Relaxed structures from a DFT study of these cases:
- C on Si's site with added H near the interface of HfO2/SiO2 on Si0.75Ge0.25(001) strained to Si
- C on Si's site near the interface of HfO2/SiO2 on Si0.75Ge0.25(001) strained to Si

They can include metastable forms and reference structures, such as a clean host or a free molecule. Learned potentials proposed many of the starting structures, and made any amorphous part.

A periodic cell (CGe22H5Hf33O130Si99, net moment 1 μB), relaxed in r2SCAN:
290
Lattice="10.8885 0 0 0 10.8885 0 1.0626 -0.3853 38.1647" pbc="T T T"
O 2.82 2.792 0.085
O 8.292 8.158 0.131
Si 4.031 3.884 0.226
Si 9.462 9.289 0.204
Si 1.579 1.768 0.334
Si 1.982 7.077 0.303
Si 4.05 9.412 0.291
Si 7.19 6.999 0.404
Si 7.484 1.821 0.501
Si 9.123 3.591 0.498
Si 0.225 8.158 1.508
Ge 2.81 0.081 1.554
Si 8.499 0.069 1.645
Si 5.654 2.802 1.616
Si 3.053 5.527 1.649
Ge 5.571 8.199 1.634
Ge 8.284 5.412 1.743
Ge 0.049 2.772 1.771
Si 4.269 1.409 2.949
Ge 1.536 4.233 3.005
Si 9.785 6.815 2.972
Si 1.497 9.547 2.979
Ge 6.999 9.634 2.978
Si 6.888 4.121 3.144
Si 4.315 6.831 3.12
Si 9.747 1.315 3.186
Si 5.595 0.077 4.373
Si 8.313 2.734 4.428
Ge 2.9 2.759 4.379
Si 0.175 5.529 4.44
Si 2.892 8.229 4.376
Ge 8.38 8.182 4.365
Si 0.237 -0.023 4.486
Si 5.629 5.506 4.533
Si 1.549 1.395 5.836
Si 6.96 1.386 5.771
Si 4.24 4.125 5.795
Si 9.689 4.123 5.775
Si 1.543 6.877 5.753
Si 9.718 9.542 5.792
Si 4.26 9.599 5.764
Si 7.013 6.871 5.855
Ge 8.338 0.022 7.168
Si 2.95 0.075 7.189
Ge 5.594 2.736 7.159
Si 11.014 2.75 7.171
Ge 2.881 5.506 7.157
Si 8.378 5.488 7.19
Ge 11.05 8.166 7.178
Si 5.639 8.284 7.174
Si 1.479 4.129 8.508
Si 4.287 6.893 8.497
Ge 1.543 9.594 8.548
Si 4.293 1.393 8.62
Si 9.669 1.395 8.597
Ge 6.98 4.119 8.572
Si 9.696 6.822 8.604
Si 6.985 9.603 8.632
Si 2.873 2.81 9.844
Si 11.026 0.024 9.936
Si 11.065 5.458 9.943
Si 5.614 5.557 9.873
Ge 2.94 8.199 9.954
Si 8.339 8.194 9.966
Si 5.694 0.115 10.057
Ge 8.257 2.684 10.073
Si 4.081 4.359 11.111
Si 1.579 1.394 11.155
Si 9.697 4.102 11.283
Si 1.524 6.829 11.306
Si 6.977 6.806 11.301
Si 4.371 9.557 11.294
Si 9.679 9.557 11.363
Si 6.93 1.397 11.71
H 5.256 3.052 12.439
Ge 3.055 0.161 12.541
Ge 11.066 2.653 12.544
Ge 8.258 5.353 12.698
Si 2.919 5.578 12.711
Si 11.079 8.185 12.67
Ge 5.683 8.173 12.751
Si 8.368 -0.067 12.888
C 5.93 2.412 13.062
Si 1.712 9.566 13.846
Ge 1.596 4.03 13.891
Si 4.573 1.381 14.034
Si 9.739 6.765 14.028
Si 9.858 1.279 14.096
Si 6.912 3.785 14.093
Si 4.263 6.871 14.189
Ge 7.058 9.425 14.395
Si 2.825 2.502 15.171
Si 10.916 5.154 15.218
Si 0.681 0.163 15.276
Si 8.727 2.879 15.327
Si 5.824 5.564 15.382
Si 3.305 8.749 15.356
Si 5.107 10.402 15.41
O 1.835 1.275 15.619
Si 8.246 7.667 15.599
O 9.776 4.077 15.777
O 7.139 6.473 15.751
H 0.759 5.789 16.333
O 3.128 3.279 16.565
O 8.225 2.112 16.683
O 11.28 10.302 16.713
H 5.332 -0.072 16.825
O 5.131 5.331 16.847
O 2.505 8.633 16.82
O 8.846 7.926 17.113
Si 1.303 9.345 17.675
O 6.534 3.519 18.028
Si 2.64 3.317 18.105
Si 7.905 2.667 18.168
O 1.116 3.917 18.225
O 10.087 5.851 18.188
Si 5.351 4.596 18.262
Si 9.793 7.434 18.347
O 11.199 8.233 18.307
O 2.706 1.825 18.701
O 9.279 3.407 18.66
O 3.875 4.139 18.798
Si 10.556 4.427 18.819
O 1.974 10.194 18.881
O 7.465 1.475 19.143
O 5.971 5.533 19.433
Si 2.092 0.711 19.684
O 9.033 7.699 19.785
O 0.597 1.251 20.052
O 6.69 10.038 20.146
Si 7.559 0.511 20.421
O 10.781 4.664 20.392
O 9.157 0.224 20.594
O 2.961 0.55 21.033
Si 6.408 5.155 20.951
Si 10.416 1.001 21.214
O 7.854 4.501 21.224
Si 9.22 7.955 21.379
Hf 6.017 8.769 21.475
O 5.305 4.127 21.592
O 6.401 6.628 21.655
O 10.386 8.922 21.744
O 7.108 1.171 21.816
O 3.272 5.727 21.822
Hf 9.738 4.429 21.986
O 4.163 8.201 22.036
O 10.046 2.38 22.062
O 9.344 6.544 22.231
O 7.879 8.534 22.209
O 2.872 3.112 22.325
Si 3.91 4.335 22.349
O 1.566 7.664 22.31
O 11.071 0.249 22.495
Si 3.031 7.154 22.527
O 5.411 10.247 22.738
Hf 3.165 1.007 22.947
O 11.307 4.784 23.306
Hf 0.711 9.203 23.283
O 2.603 9.925 23.446
Hf 7.599 6.604 23.484
Hf 6.596 0.819 23.7
O 4.92 1.928 23.741
O 1.607 1.787 23.893
O 3.858 4.57 24.008
O 6.485 4.98 23.978
Hf 10.451 1.511 24.116
O 8.875 4.833 24.107
O 8.425 1.953 24.171
O 3.363 7.178 24.204
O 5.896 7.587 24.188
Hf 1.862 3.801 24.333
Hf 4.453 9.165 24.285
O 11.475 7.799 24.819
Hf 10.443 6.003 24.892
O 8.741 7.422 24.941
O 10.648 10.573 24.892
Hf 5.054 5.897 25.141
O 6.23 10.119 25.057
O 3.726 0.312 25.216
Hf 7.518 3.579 25.172
O 11.012 3.044 25.416
O 1.393 5.452 25.626
O 6.594 1.644 25.708
Hf 4.554 2.174 25.878
O 2.729 2.985 26.06
O 5.601 3.986 26.089
Hf 2.168 7.29 26.17
O 3.726 8.746 26.187
O 6.707 6.251 26.482
O 3.772 5.997 26.666
O 8.612 9.743 26.679
O 9.8 5.97 26.766
Hf 6.83 -0.269 26.921
Hf 8.309 7.561 26.938
Hf 10.531 10.395 26.948
O 1.464 0.75 27.008
O 1.291 9.095 27.026
O 8.006 3.734 27.065
Hf 3.029 10.449 27.06
O 9.931 1.427 27.193
Hf 0.947 2.69 27.316
O 4.699 0.868 27.511
O 6.502 8.794 27.719
Hf 6.518 4.893 28.049
O 1.953 6.878 28.229
O 9.984 7.921 28.174
O 7.273 1.11 28.354
O 10.398 3.89 28.36
Hf 8.884 2.472 28.537
O 2.248 3.765 28.479
O 4.911 3.648 28.612
Hf 3.388 5.445 28.653
O 8.032 6.151 28.704
Hf 9.964 5.832 28.909
O 5.232 6.366 29.008
O 2.778 9.697 29.024
O 10.626 10.31 29.032
Hf 0.842 8.489 29.136
Hf 5.602 1.858 29.363
O 0.926 1.844 29.506
Hf 5.768 8.307 29.548
O 7.304 3.448 29.561
O 5.413 10.466 29.821
O 3.731 1.488 30.055
O 11.073 6.917 30.273
O 9.281 1.86 30.433
Hf 2.356 2.948 30.361
O 2.905 5.092 30.539
O 7.385 8.189 30.526
Hf 10.9 0.468 30.744
Hf 3.608 10.343 30.678
O 9.539 4.649 30.891
O 4.404 8.451 31.048
O 0.924 9.342 31.045
O 5.851 2.488 31.397
Hf 7.929 3.226 31.552
O 1.947 0.84 31.759
O 1.053 3.669 31.813
Si 10.575 4.487 32.112
Si 7.711 8.386 32.096
O 3.499 3.362 32.23
O 7.07 4.911 32.226
Hf 11.163 7.852 32.301
O 9.881 0.075 32.438
O 2.39 7.195 32.418
O 9.171 7.822 32.361
O 7.463 9.932 32.475
Hf 2.512 5.167 32.618
Si 4.831 2.584 32.672
O 7.805 1.688 32.785
O 11.232 5.796 32.78
O 6.496 7.572 32.908
O 3.211 9.822 32.858
O 4.261 1.101 33.045
Si 8.407 0.229 33.084
Si 2.747 0.46 33.148
O 4.719 5.926 33.094
Hf 4.051 7.935 33.118
O 9.746 3.574 33.21
Si 6.369 5.919 33.241
O 5.435 3.309 34.004
O 11.19 8.711 34.089
O 1.919 0.769 34.464
O 2.433 5.179 34.582
O 8.256 0.054 34.709
O 7.178 5.822 34.656
Si 9.967 3.424 34.873
O 3.411 7.591 34.975
O 11.495 2.875 35.208
O 8.775 2.498 35.413
O 9.629 4.904 35.415
O 9.249 7.46 35.394
O 3.476 2.533 35.48
Si 5.102 2.791 35.532
Si 10.748 8.129 35.52
Si 1.944 1.953 35.583
Si 8.479 6.05 35.613
Si 2.43 6.432 35.602
Si 7.793 1.231 35.715
O 6.181 1.557 35.667
O 11.811 6.965 35.88
O 5.431 3.789 36.782
O 10.804 9.205 36.769
O 1.843 1.269 37.048
O 2.835 5.866 37.075
O 7.863 5.98 37.115
O 8.11 0.775 37.223
H 5.763 9.601 37.249
H 10.682 3.638 37.342
O 3.995 7.931 37.98

A periodic cell (CGe22H5Hf33O130Si99, charge -3), relaxed in r2SCAN:
290
Lattice="10.8885 0 0 0 10.8885 0 1.0626 -0.3853 38.1647" pbc="T T T"
O 2.804 2.815 0.083
O 8.277 8.175 0.124
Si 4.014 3.908 0.233
Si 9.446 9.308 0.208
Si 1.568 1.786 0.347
Si 1.969 7.101 0.311
Si 4.043 9.43 0.314
Si 7.174 7.02 0.416
Si 7.467 1.839 0.515
Si 9.107 3.599 0.52
Si 0.21 8.178 1.511
Ge 2.798 0.101 1.567
Si 8.488 0.087 1.648
Si 5.636 2.826 1.614
Si 3.039 5.549 1.654
Ge 5.561 8.214 1.654
Ge 10.927 2.785 1.786
Ge 8.266 5.429 1.751
Si 4.26 1.433 2.956
Ge 1.527 4.25 3.019
Si 9.774 6.83 2.977
Si 1.482 9.562 2.989
Ge 6.993 9.652 2.993
Si 6.866 4.137 3.15
Si 4.301 6.846 3.135
Si 9.735 1.325 3.196
Si 5.584 0.101 4.375
Si 8.295 2.746 4.417
Ge 2.893 2.774 4.39
Si 0.16 5.545 4.445
Si 2.878 8.245 4.38
Ge 8.372 8.192 4.373
Si 0.228 -0.01 4.49
Si 5.612 5.522 4.54
Si 1.536 1.408 5.844
Si 6.95 1.403 5.778
Si 4.235 4.138 5.812
Si 9.667 4.131 5.771
Si 1.533 6.888 5.759
Si 4.249 9.622 5.762
Si 9.713 9.553 5.8
Si 6.998 6.885 5.862
Ge 8.329 0.033 7.172
Si 2.946 0.097 7.194
Ge 5.59 2.744 7.175
Si 10.995 2.766 7.164
Ge 2.869 5.518 7.165
Si 8.361 5.495 7.189
Ge 11.042 8.175 7.184
Si 5.621 8.302 7.166
Si 1.47 4.122 8.508
Si 4.293 6.902 8.495
Si 4.274 1.414 8.641
Si 9.663 1.405 8.602
Ge 6.964 4.144 8.593
Si 9.685 6.824 8.603
Ge 1.541 9.606 8.551
Si 6.971 9.611 8.636
Si 11.029 0.038 9.94
Si 2.892 2.874 9.862
Si 5.547 5.54 9.885
Si 11.059 5.462 9.937
Ge 2.936 8.2 9.95
Si 8.325 8.192 9.966
Si 5.689 0.128 10.069
Ge 8.243 2.682 10.083
Si 1.607 1.407 11.138
Si 4.229 4.213 11.227
Si 9.704 4.091 11.282
Si 1.525 6.825 11.306
Si 6.959 6.78 11.279
Si 4.373 9.55 11.296
Si 9.682 9.551 11.357
Si 6.945 1.378 11.741
Ge 3.071 0.166 12.548
Ge 11.087 2.644 12.542
H 5.315 2.999 12.49
Si 2.95 5.549 12.627
Ge 8.245 5.33 12.689
Ge 5.682 8.148 12.747
Si 11.081 8.177 12.656
Si 8.381 -0.084 12.892
C 5.995 2.342 13.134
Si 1.724 9.551 13.843
Ge 1.638 4.031 13.867
Si 9.746 6.737 14.007
Si 4.614 1.349 14.065
Si 9.878 1.262 14.09
Si 6.938 3.745 14.119
Si 4.249 6.827 14.166
Ge 7.067 9.397 14.388
Si 2.851 2.49 15.16
Si 10.948 5.136 15.197
Si 0.701 0.149 15.276
Si 8.764 2.864 15.333
Si 5.827 5.537 15.372
Si 3.311 8.711 15.354
Si 5.114 10.354 15.42
O 1.848 1.271 15.605
Si 8.258 7.636 15.579
O 7.139 6.454 15.744
O 9.826 4.052 15.783
H 0.785 5.794 16.305
O 3.135 3.26 16.565
O 8.271 2.087 16.69
O 11.309 10.306 16.726
H 5.342 -0.14 16.842
O 5.137 5.325 16.847
O 2.514 8.619 16.827
O 8.87 7.891 17.092
Si 1.324 9.342 17.693
O 6.559 3.513 17.988
Si 2.657 3.281 18.109
Si 7.919 2.647 18.165
O 1.134 3.885 18.235
O 10.124 5.823 18.167
Si 5.368 4.577 18.255
Si 9.813 7.404 18.331
O 11.207 8.225 18.303
O 2.728 1.791 18.702
O 9.29 3.388 18.669
O 3.897 4.108 18.792
Si 10.574 4.404 18.826
O 1.999 10.176 18.906
O 7.433 1.465 19.13
O 5.991 5.497 19.435
Si 2.145 0.692 19.734
O 9.031 7.64 19.758
O 0.65 1.235 20.097
O 6.72 9.982 20.089
O 9.21 0.19 20.434
Si 7.599 0.447 20.366
O 10.793 4.658 20.393
Si 6.427 5.127 20.959
O 3.01 0.553 21.07
Si 10.401 0.968 21.187
O 7.872 4.48 21.233
Si 9.249 7.914 21.35
Hf 6.04 8.74 21.455
O 5.323 4.107 21.599
O 6.418 6.606 21.649
O 10.448 8.858 21.649
O 7.234 1.063 21.798
O 3.31 5.697 21.86
O 10.016 2.35 22.016
Hf 9.772 4.397 22.006
O 4.173 8.178 22.02
O 9.366 6.519 22.228
O 7.917 8.512 22.175
O 2.874 3.107 22.308
O 1.581 7.623 22.305
Si 3.935 4.298 22.382
O 10.918 0.178 22.504
Si 3.049 7.131 22.531
O 5.482 10.186 22.713
Hf 3.193 1.072 23.04
Hf 0.715 9.18 23.25
O 11.316 4.735 23.32
O 2.583 9.904 23.425
Hf 7.617 6.595 23.478
O 5.079 1.928 23.595
Hf 6.661 0.776 23.68
O 1.484 1.761 23.82
O 6.485 4.99 23.992
Hf 10.404 1.482 24.113
O 8.406 1.986 24.149
O 3.914 4.508 24.051
O 8.871 4.833 24.112
O 3.372 7.162 24.205
O 5.903 7.584 24.163
Hf 4.441 9.167 24.246
Hf 1.898 3.685 24.383
O 11.471 7.784 24.792
Hf 10.472 5.969 24.883
O 8.74 7.432 24.931
O 10.623 10.553 24.91
O 3.705 0.348 25.12
Hf 5.053 5.921 25.145
O 6.174 10.11 25.064
Hf 7.485 3.571 25.168
O 10.97 3.022 25.445
O 1.397 5.455 25.643
O 6.57 1.649 25.685
Hf 4.467 2.27 25.653
O 5.599 4.039 26.139
O 2.65 2.993 26.192
Hf 2.153 7.307 26.164
O 3.696 8.78 26.157
O 6.683 6.311 26.488
O 3.771 6.036 26.683
O 8.548 9.782 26.674
O 9.795 5.997 26.764
Hf 6.731 -0.208 26.904
Hf 8.283 7.611 26.911
Hf 10.482 10.385 26.946
O 1.409 0.755 27.02
O 1.258 9.105 27.013
Hf 3.027 10.52 26.995
O 7.985 3.765 27.06
O 9.882 1.422 27.224
Hf 0.901 2.7 27.336
O 4.679 0.881 27.465
O 6.463 8.83 27.724
Hf 6.479 4.928 28.031
O 9.966 7.979 28.142
O 1.923 6.902 28.231
O 7.223 1.141 28.366
O 10.342 3.911 28.381
Hf 8.83 2.495 28.519
O 2.153 3.842 28.536
O 4.843 3.738 28.662
Hf 3.369 5.472 28.658
O 8.014 6.184 28.693
Hf 9.939 5.867 28.87
O 5.21 6.416 29.018
O 2.757 9.725 28.981
Hf 0.835 8.523 29.111
O 10.599 10.33 29.053
Hf 5.522 1.895 29.289
O 0.897 1.87 29.529
O 7.252 3.484 29.545
Hf 5.736 8.351 29.533
O 5.356 10.498 29.821
O 3.675 1.516 30.04
O 11.028 6.967 30.265
O 9.239 1.887 30.431
Hf 2.325 2.991 30.367
O 7.354 8.239 30.522
O 2.897 5.151 30.567
Hf 3.544 10.365 30.65
Hf 10.866 0.501 30.735
O 9.494 4.668 30.916
O 4.36 8.481 31.049
O 0.949 9.375 31.039
O 5.809 2.51 31.38
Hf 7.879 3.248 31.517
O 1.918 0.871 31.774
O 1.022 3.71 31.821
Si 10.536 4.516 32.125
Si 7.683 8.428 32.088
O 3.468 3.392 32.242
O 7.041 4.935 32.231
Hf 11.141 7.887 32.274
O 9.848 0.099 32.439
O 2.356 7.229 32.431
O 9.146 7.875 32.356
O 7.426 9.97 32.486
Hf 2.477 5.198 32.614
Si 4.807 2.613 32.663
O 7.778 1.728 32.788
O 11.197 5.834 32.779
O 6.479 7.604 32.906
O 3.19 9.853 32.874
Si 8.377 0.268 33.081
O 4.238 1.138 33.064
O 4.7 5.961 33.105
Hf 4.025 7.969 33.102
Si 2.728 0.491 33.151
O 9.742 3.601 33.243
Si 6.348 5.952 33.239
O 5.413 3.336 34.003
O 11.165 8.736 34.082
O 1.901 0.799 34.472
O 2.415 5.211 34.586
O 8.234 0.091 34.71
O 7.162 5.854 34.656
Si 9.954 3.454 34.895
O 3.394 7.628 34.976
O 11.481 2.902 35.236
O 8.762 2.526 35.437
O 9.609 4.932 35.443
O 9.231 7.486 35.397
O 3.458 2.562 35.491
Si 5.084 2.822 35.531
Si 10.731 8.157 35.514
Si 1.93 1.975 35.596
Si 8.458 6.079 35.622
Si 2.418 6.468 35.6
Si 7.776 1.26 35.727
O 6.164 1.59 35.674
O 11.795 6.995 35.878
O 5.41 3.818 36.784
O 10.784 9.228 36.769
O 1.835 1.282 37.057
O 2.819 5.903 37.076
O 7.833 6.015 37.12
O 8.089 0.792 37.232
H 5.759 9.618 37.271
H 10.667 3.649 37.365
O 3.988 7.954 37.989

A periodic cell (CGe22H5Hf33O130Si99, charge -2, net moment 1 μB), relaxed in r2SCAN:
290
Lattice="10.8885 0 0 0 10.8885 0 1.0626 -0.3853 38.1647" pbc="T T T"
O 2.806 2.814 0.082
O 8.278 8.177 0.125
Si 4.015 3.908 0.224
Si 9.447 9.31 0.199
Si 1.567 1.788 0.338
Si 1.968 7.1 0.303
Si 4.041 9.431 0.303
Si 7.175 7.02 0.406
Si 7.468 1.84 0.502
Si 9.111 3.607 0.505
Si 0.211 8.181 1.508
Ge 2.799 0.102 1.561
Si 8.484 0.086 1.646
Si 5.638 2.826 1.611
Ge 5.561 8.216 1.646
Ge 8.271 5.432 1.744
Si 3.037 5.547 1.65
Ge 10.927 2.789 1.779
Si 4.259 1.433 2.953
Ge 1.526 4.25 3.015
Si 9.773 6.834 2.975
Si 1.484 9.565 2.985
Ge 6.99 9.652 2.988
Si 6.872 4.14 3.143
Si 4.301 6.846 3.128
Si 9.733 1.33 3.19
Si 5.585 0.101 4.377
Ge 2.892 2.777 4.392
Si 8.296 2.751 4.429
Si 0.162 5.546 4.446
Si 2.879 8.247 4.385
Ge 8.369 8.197 4.375
Si 0.224 -0.006 4.494
Si 5.615 5.519 4.542
Si 1.536 1.411 5.846
Si 6.951 1.402 5.783
Si 4.234 4.138 5.815
Si 9.67 4.137 5.777
Si 1.535 6.888 5.763
Si 4.25 9.625 5.767
Si 9.711 9.555 5.804
Si 6.999 6.886 5.864
Ge 8.33 0.034 7.181
Si 2.945 0.098 7.201
Ge 5.591 2.747 7.183
Si 10.997 2.77 7.174
Ge 2.87 5.519 7.173
Si 8.36 5.497 7.198
Ge 11.043 8.178 7.19
Si 5.622 8.305 7.175
Si 1.472 4.125 8.518
Si 4.293 6.904 8.503
Si 4.273 1.416 8.648
Si 9.663 1.408 8.61
Ge 6.965 4.145 8.601
Si 9.685 6.828 8.611
Ge 1.541 9.607 8.558
Si 6.973 9.614 8.644
Si 11.03 0.041 9.949
Si 2.893 2.876 9.871
Si 5.549 5.542 9.894
Si 11.06 5.465 9.945
Ge 2.936 8.203 9.958
Si 8.326 8.196 9.976
Si 5.689 0.129 10.077
Ge 8.243 2.686 10.092
Si 1.609 1.41 11.147
Si 4.228 4.218 11.233
Si 9.705 4.096 11.29
Si 1.525 6.828 11.314
Si 6.96 6.782 11.288
Si 4.373 9.552 11.304
Si 9.683 9.555 11.367
Si 6.946 1.38 11.749
Ge 11.088 2.648 12.549
H 5.315 3.002 12.494
Ge 3.071 0.168 12.556
Si 2.949 5.552 12.635
Ge 8.247 5.334 12.697
Si 11.081 8.181 12.664
Ge 5.682 8.151 12.755
Si 8.381 -0.081 12.9
C 5.994 2.345 13.138
Si 1.725 9.554 13.849
Ge 1.638 4.035 13.874
Si 9.746 6.741 14.016
Si 9.879 1.266 14.096
Si 4.615 1.352 14.072
Si 6.939 3.748 14.123
Si 4.25 6.83 14.172
Ge 7.067 9.401 14.395
Si 2.851 2.493 15.165
Si 10.949 5.141 15.205
Si 0.701 0.153 15.281
Si 8.765 2.869 15.336
Si 5.829 5.54 15.374
Si 3.312 8.712 15.358
Si 5.114 10.357 15.428
O 1.848 1.274 15.611
Si 8.257 7.64 15.586
O 7.139 6.458 15.748
O 9.826 4.057 15.789
H 0.786 5.798 16.313
O 3.138 3.263 16.569
O 8.269 2.091 16.692
O 11.308 10.307 16.729
H 5.342 -0.136 16.849
O 5.138 5.323 16.848
O 2.513 8.618 16.83
O 8.866 7.896 17.099
Si 1.322 9.341 17.692
O 6.555 3.508 18.001
Si 2.658 3.286 18.111
Si 7.92 2.649 18.167
O 1.133 3.886 18.238
O 10.121 5.827 18.174
Si 5.366 4.577 18.256
Si 9.811 7.408 18.335
O 11.206 8.228 18.31
O 2.733 1.796 18.707
O 9.288 3.391 18.675
O 3.895 4.114 18.798
Si 10.573 4.406 18.825
O 1.997 10.176 18.907
O 7.445 1.461 19.131
O 5.99 5.501 19.435
Si 2.137 0.694 19.723
O 9.032 7.647 19.766
O 0.644 1.243 20.085
O 6.72 9.987 20.097
Si 7.598 0.453 20.373
O 10.792 4.658 20.395
O 9.206 0.19 20.466
Si 6.42 5.128 20.958
O 2.997 0.549 21.069
Si 10.41 0.975 21.19
O 7.866 4.481 21.239
Si 9.241 7.919 21.357
Hf 6.036 8.74 21.451
O 5.315 4.106 21.598
O 6.409 6.605 21.652
O 10.428 8.873 21.675
O 7.214 1.077 21.799
O 3.297 5.697 21.853
O 10.022 2.353 22.027
Hf 9.763 4.401 21.999
O 4.171 8.178 22.028
O 9.363 6.522 22.232
O 7.905 8.51 22.181
O 2.869 3.103 22.32
O 1.575 7.628 22.303
Si 3.927 4.301 22.377
O 10.965 0.197 22.499
Si 3.041 7.131 22.529
O 5.469 10.192 22.713
Hf 3.185 1.056 23.018
O 11.313 4.739 23.321
Hf 0.713 9.183 23.255
O 2.587 9.905 23.425
Hf 7.611 6.591 23.476
O 5.054 1.924 23.608
Hf 6.651 0.777 23.678
O 1.513 1.764 23.852
O 3.898 4.515 24.044
O 6.481 4.982 23.99
Hf 10.414 1.487 24.11
O 8.869 4.83 24.11
O 8.411 1.973 24.156
O 3.367 7.159 24.203
O 5.899 7.58 24.17
Hf 4.444 9.158 24.242
Hf 1.884 3.715 24.377
O 11.469 7.786 24.796
Hf 10.46 5.977 24.884
O 8.735 7.428 24.931
O 10.617 10.555 24.9
O 3.706 0.342 25.126
Hf 5.051 5.914 25.145
O 6.182 10.11 25.058
Hf 7.492 3.569 25.167
O 10.974 3.027 25.438
O 1.392 5.454 25.638
O 6.568 1.648 25.68
Hf 4.48 2.253 25.681
O 5.594 4.022 26.126
O 2.657 2.998 26.174
Hf 2.153 7.305 26.161
O 3.695 8.78 26.153
O 6.683 6.296 26.486
O 3.769 6.03 26.678
O 8.552 9.776 26.673
O 9.79 5.991 26.762
Hf 6.745 -0.22 26.904
Hf 8.283 7.6 26.914
Hf 10.485 10.385 26.942
O 1.413 0.753 27.006
O 1.26 9.104 27.01
Hf 3.019 10.508 27.001
O 7.984 3.759 27.059
O 9.885 1.421 27.215
Hf 0.905 2.698 27.333
O 4.666 0.887 27.459
O 6.458 8.825 27.715
Hf 6.482 4.922 28.035
O 9.964 7.97 28.142
O 1.927 6.901 28.227
O 7.221 1.138 28.357
O 10.346 3.907 28.374
Hf 8.836 2.49 28.518
O 2.162 3.833 28.527
O 4.85 3.723 28.652
Hf 3.369 5.469 28.656
O 8.013 6.179 28.693
Hf 9.939 5.86 28.876
O 5.211 6.407 29.014
O 2.757 9.724 28.979
O 10.6 10.327 29.044
Hf 0.833 8.517 29.11
Hf 5.531 1.892 29.304
O 0.901 1.864 29.518
O 7.258 3.478 29.545
Hf 5.737 8.345 29.532
O 5.358 10.495 29.811
O 3.681 1.513 30.041
O 11.032 6.96 30.262
O 9.244 1.883 30.427
Hf 2.326 2.985 30.364
O 7.357 8.235 30.515
O 2.897 5.143 30.561
Hf 3.549 10.362 30.649
Hf 10.869 0.495 30.732
O 9.499 4.669 30.904
O 4.362 8.479 31.042
O 0.946 9.371 31.034
O 5.813 2.506 31.379
Hf 7.886 3.246 31.52
O 1.919 0.869 31.767
O 1.024 3.705 31.815
Si 10.54 4.516 32.117
Si 7.685 8.423 32.082
O 3.47 3.389 32.237
O 7.042 4.932 32.224
Hf 11.142 7.884 32.274
O 9.851 0.093 32.433
O 2.359 7.226 32.425
O 9.148 7.869 32.351
O 7.428 9.965 32.479
Hf 2.48 5.196 32.611
Si 4.808 2.61 32.661
O 7.781 1.722 32.784
O 11.2 5.831 32.775
O 6.478 7.599 32.898
O 3.19 9.85 32.866
Si 8.38 0.261 33.075
Si 2.728 0.488 33.146
O 4.238 1.134 33.059
O 4.699 5.957 33.099
Hf 4.027 7.966 33.1
O 9.737 3.6 33.229
Si 6.348 5.948 33.233
O 5.415 3.334 33.998
O 11.169 8.734 34.078
O 1.901 0.796 34.467
O 2.413 5.209 34.582
O 7.163 5.852 34.649
O 8.236 0.086 34.704
Si 9.953 3.453 34.882
O 3.395 7.625 34.972
O 11.479 2.901 35.224
O 8.76 2.526 35.426
O 9.611 4.931 35.431
O 9.232 7.485 35.392
O 3.458 2.561 35.486
Si 5.084 2.819 35.525
Si 10.732 8.156 35.51
Si 1.929 1.976 35.587
Si 8.46 6.078 35.612
Si 2.417 6.465 35.595
Si 7.777 1.259 35.715
O 6.165 1.587 35.669
O 11.797 6.997 35.879
O 5.412 3.816 36.778
O 10.783 9.23 36.763
O 1.831 1.287 37.051
O 2.821 5.898 37.072
O 7.838 6.013 37.112
O 8.093 0.794 37.222
H 10.671 3.651 37.349
H 5.757 9.62 37.26
O 3.987 7.952 37.985
